Relaxed point defects in Nb7C6Ge2 (R-3m)

Each is one defect in a periodic cell, named by the atoms that it adds and removes. Nearby atoms may have rearranged, and its site needn't be the most stable one. Unless it was free, the lattice is the bulk crystal's, which may come from another functional.

One interstitial He atom (C42Ge14HeNb49), relaxed in r2SCAN with the lattice free:
106
Lattice="-7.9465 -2.7527 0 6.3572 -5.5055 0 -19.0716 3.6703 21.8086" pbc="T T T"
C -1.589 -6.422 1.273
C 1.589 -6.423 1.271
C -6.356 -3.67 1.275
C -3.179 -3.67 1.273
C 0 -3.671 1.275
C 3.179 -3.671 1.273
C -1.59 -0.917 1.275
Nb 1.592 -4.586 2.549
Nb -6.36 -1.834 2.549
Nb -3.178 -1.838 2.549
Nb -3.174 -7.34 2.556
Nb -4.77 -4.592 2.556
Nb -1.592 -4.584 2.556
Nb 0 -1.835 2.551
C -6.361 -5.507 3.868
C -3.179 -5.505 3.866
C -0.001 -5.505 3.863
C -7.943 -2.755 3.868
C -4.768 -2.754 3.863
C -1.589 -2.749 3.868
C -3.177 0.001 3.863
Nb -4.771 -6.41 5.17
Nb -9.54 -3.671 5.172
Nb -6.356 -3.666 5.172
Nb -3.166 -3.675 5.17
Nb 0.003 -3.674 5.172
Nb -7.957 -0.927 5.17
Nb -4.768 -0.918 5.159
C -7.947 -4.588 6.478
C -4.768 -4.589 6.473
C -1.59 -4.587 6.473
C -6.366 -1.862 6.456
C -12.734 -1.814 6.456
C -9.535 -1.835 6.473
C -3.151 -1.829 6.456
Nb -11.157 -2.726 7.595
Nb -4.729 -2.739 7.595
Nb -9.536 0 7.648
Nb -6.364 -0.041 7.595
Nb -9.525 -5.503 7.663
Nb -6.365 -5.497 7.663
Nb -7.949 -2.764 7.663
Ge -12.714 -3.67 9.655
Ge -3.054 -3.66 9.685
Ge -9.788 -3.543 9.663
Ge -6.121 -3.516 9.663
Ge -14.288 -1.2 9.663
Ge -8 -1.031 9.685
Ge -11.196 -0.814 9.685
He -7.947 -4.588 10.617
Ge -12.714 -3.67 12.1
Ge -9.691 -3.572 12.11
Ge -6.194 -3.585 12.11
Ge -14.312 -1.101 12.11
Ge -17.511 -0.922 12.11
Ge -11.106 -0.94 12.11
Ge -7.936 -0.89 12.11
Nb -15.904 -1.841 14.149
Nb -9.535 -1.823 14.149
Nb -14.304 0.918 14.07
Nb -11.115 0.911 14.149
Nb -14.3 -4.577 14.151
Nb -11.137 -4.59 14.151
Nb -12.707 -1.844 14.151
C -17.482 -2.753 15.319
C -11.12 -2.758 15.314
C -7.945 -2.765 15.291
C -14.302 -2.746 15.314
C -19.078 -0.002 15.314
C -15.883 0.008 15.291
C -12.726 0.005 15.291
Nb -15.891 -3.669 16.61
Nb -12.714 -3.67 16.613
Nb -20.665 -0.919 16.592
Nb -17.484 -0.917 16.61
Nb -14.303 -0.914 16.592
Nb -11.125 -0.919 16.61
Nb -15.89 1.833 16.592
C -17.482 -4.59 17.904
C -19.074 -1.834 17.904
C -15.891 -1.834 17.904
C -12.716 -1.832 17.906
C -20.663 0.915 17.906
C -17.479 0.917 17.906
C -14.304 0.918 17.897
Nb -20.662 -2.751 19.22
Nb -17.482 -2.753 19.226
Nb -14.303 -2.752 19.221
Nb -22.252 -0.002 19.22
Nb -19.073 0 19.221
Nb -15.891 0 19.22
Nb -17.482 2.752 19.221
C -19.071 -3.67 20.498
C -23.839 -0.918 20.498
C -20.661 -0.918 20.498
C -17.483 -0.919 20.498
C -14.304 -0.917 20.498
C -22.251 1.836 20.498
C -19.072 1.835 20.499
Nb -22.25 -1.835 21.795
Nb -19.073 -1.835 21.79
Nb -15.892 -1.834 21.79
Nb -12.715 -1.837 21.785
Nb -23.839 0.916 21.79
Nb -20.66 0.918 21.785
Nb -17.483 0.919 21.785
